Relaxed structures from a DFT study of these cases:
- MoCl5 adsorbed on a full inhibitor layer of 1,2,4-triazole (bound by triazole → C2H3N3*; 2.7 per nm²) on bare W(110)
- the reaction MoCl5 → MoCl4* + Cl* at a full inhibitor layer of 1,2,4-triazole (bound by triazole → C2H3N3*; 2.7 per nm²) on bare W(110)
- MoCl5 adsorbed on a full inhibitor layer of 1,2,4-triazole (bound by triazole → C2H3N3*; 2.7 per nm²), less one molecule per cell, on bare W(110)
- the reaction MoCl5 → MoCl4* + Cl* at a full inhibitor layer of 1,2,4-triazole (bound by triazole → C2H3N3*; 2.7 per nm²), less one molecule per cell, on bare W(110)

They can include metastable forms and reference structures, such as a clean host or a free molecule. Learned potentials proposed many of the starting structures, and made any amorphous part.

A slab (C6Cl5H9MoN9W84, net moment 1 μB), relaxed in r2SCAN+rVV10 with the first 42 atoms held:
114
Lattice="12.9382 0 0 -5.9863 11.47 0 0 0 25" pbc="T T F"
W 3.862 0.273 6
W 11.586 0.819 6
W 6.373 1.365 6
W 1.159 1.912 6
W 8.883 2.458 6
W 3.669 3.004 6
W -1.545 3.55 6
W 6.179 4.096 6
W 0.965 4.643 6
W 8.69 5.189 6
W 3.476 5.735 6
W -1.738 6.281 6
W 5.986 6.827 6
W 0.772 7.374 6
W 8.497 7.92 6
W 3.283 8.466 6
W -1.931 9.012 6
W 5.793 9.558 6
W 0.579 10.104 6
W -4.635 10.651 6
W 3.09 11.197 6
W 0 0 8.235
W 7.724 0.546 8.235
W 2.51 1.092 8.235
W 10.235 1.639 8.235
W 5.021 2.185 8.235
W -0.193 2.731 8.235
W 7.531 3.277 8.235
W 2.317 3.823 8.235
W 10.042 4.37 8.235
W 4.828 4.916 8.235
W -0.386 5.462 8.235
W 7.338 6.008 8.235
W 2.124 6.554 8.235
W -3.09 7.101 8.235
W 4.635 7.647 8.235
W -0.579 8.193 8.235
W 7.145 8.739 8.235
W 1.931 9.285 8.235
W -3.283 9.832 8.235
W 4.441 10.378 8.235
W -0.772 10.924 8.235
W 1.167 1.885 10.448
W 3.645 3.018 10.439
W 3.85 0.283 10.491
W 11.563 0.826 10.467
W 6.377 1.376 10.491
W 8.891 2.449 10.468
W -1.544 3.566 10.47
W 6.169 4.087 10.486
W 0.97 4.618 10.463
W 8.681 5.206 10.47
W 3.465 5.753 10.456
W -1.745 6.272 10.503
W 5.997 6.842 10.47
W 0.757 7.367 10.463
W 8.524 7.945 10.486
W 3.288 8.469 10.463
W -1.919 9 10.473
W 5.778 9.56 10.489
W 0.56 10.123 10.451
W -4.641 10.629 10.489
W 3.1 11.183 10.451
W 7.764 0.522 12.617
W 2.282 3.771 12.643
W 4.859 4.899 12.619
W 7.354 6.063 12.595
W 2.189 6.519 12.643
W 1.941 9.235 12.601
W -5.969 11.461 12.649
W 2.486 1.148 12.674
W 10.206 1.582 12.65
W 4.929 2.182 12.699
W -0.227 2.723 12.665
W 7.584 3.256 12.704
W 9.97 4.307 12.716
W -0.299 5.529 12.718
W 4.705 7.643 12.726
W -0.505 8.163 12.656
W -3.143 9.872 12.729
W -0.723 10.93 12.663
W -3.072 7.106 12.802
W 7.11 8.683 12.762
W 4.406 10.373 12.77
N 11.007 3.027 13.95
N 6.518 4.742 13.913
N -4.225 11.168 13.952
N 6.469 0.19 14.319
N 6.347 2.537 14.324
N -2.881 5.653 14.377
N -3.235 8.538 14.404
C 5.686 3.78 14.495
C 5.71 1.329 14.645
C -5.315 10.662 14.646
C -0.839 3.509 14.667
N -0.585 4.91 14.68
Cl 2.53 5.08 14.727
C -1.525 5.911 14.707
C 8.353 8.291 14.756
N 7.406 9.268 14.769
Mo 3 8.363 14.873
Cl 0.495 8.698 14.953
Cl 5.064 7.222 15.127
H 0.682 11.028 15.089
H 9.412 5.568 15.159
H -2.575 8.594 15.177
Cl 4.216 10.417 15.23
H 5.143 3.979 15.423
H -1.32 6.73 15.396
H 8.141 7.436 15.399
H 5.102 1.313 15.547
H -5.739 11.246 15.465
H -0.515 2.969 15.556
Cl 2.611 7.938 17.173
